Relaxed crystal structures

Y2O3 (Pmma), relaxed in r2SCAN:
{"group": "Pmma", "cell": {"a": 7.616, "b": 3.59, "c": 5.477}, "sites": [["Y", "2a", 0, 0, 0], ["Y", "2f", 0.25, 0.5, 0.5493], ["O", "2e", 0.25, 0, 0.7764], ["O", "4j", 0.0526, 0.5, 0.251]]}
